Relaxed structures: P63/mmc Ru(10-10) on I4/mmm SnF4(001)

3 cells of Ru(10-10) on 2 of SnF4(001), with [0001] along [100]; the film is strained by +0.4% and −4.7% in the plane and +1.6% along its normal. The learned potential PET-MAD placed the film on the substrate, for up to three pairs of terminations. DFT then relaxed up to 6 Å on each side of the interface, with the rest of the substrate held and the rest of the film rigid, and the same atoms of each slab alone.

The strained slab of P63/mmc Ru(10-10) alone (Ru30), relaxed in r2SCAN+rVV10:
30
Lattice="4.0647 0 0 0 8.1294 0 0 0 24" pbc="T T F"
Ru 4.027 0.77 6.882
Ru 4.027 3.48 6.882
Ru 4.027 6.189 6.882
Ru 1.994 2.125 7.662
Ru 1.994 4.835 7.662
Ru 1.994 7.544 7.662
Ru 4.027 2.125 9.191
Ru 4.027 4.835 9.191
Ru 4.027 7.544 9.191
Ru 1.994 0.77 10.011
Ru 1.994 3.48 10.011
Ru 1.994 6.19 10.011
Ru 4.027 0.77 11.571
Ru 4.027 3.479 11.571
Ru 4.027 6.189 11.571
Ru 1.994 2.125 12.395
Ru 1.994 4.835 12.395
Ru 1.994 7.545 12.395
Ru 4.026 2.123 13.975
Ru 4.026 4.832 13.975
Ru 4.026 7.542 13.975
Ru 1.994 0.768 14.766
Ru 1.994 3.478 14.766
Ru 1.994 6.188 14.766
Ru 4.026 0.767 16.309
Ru 4.026 3.477 16.309
Ru 4.026 6.186 16.309
Ru 1.991 2.122 17.032
Ru 1.991 4.832 17.032
Ru 1.991 7.542 17.032
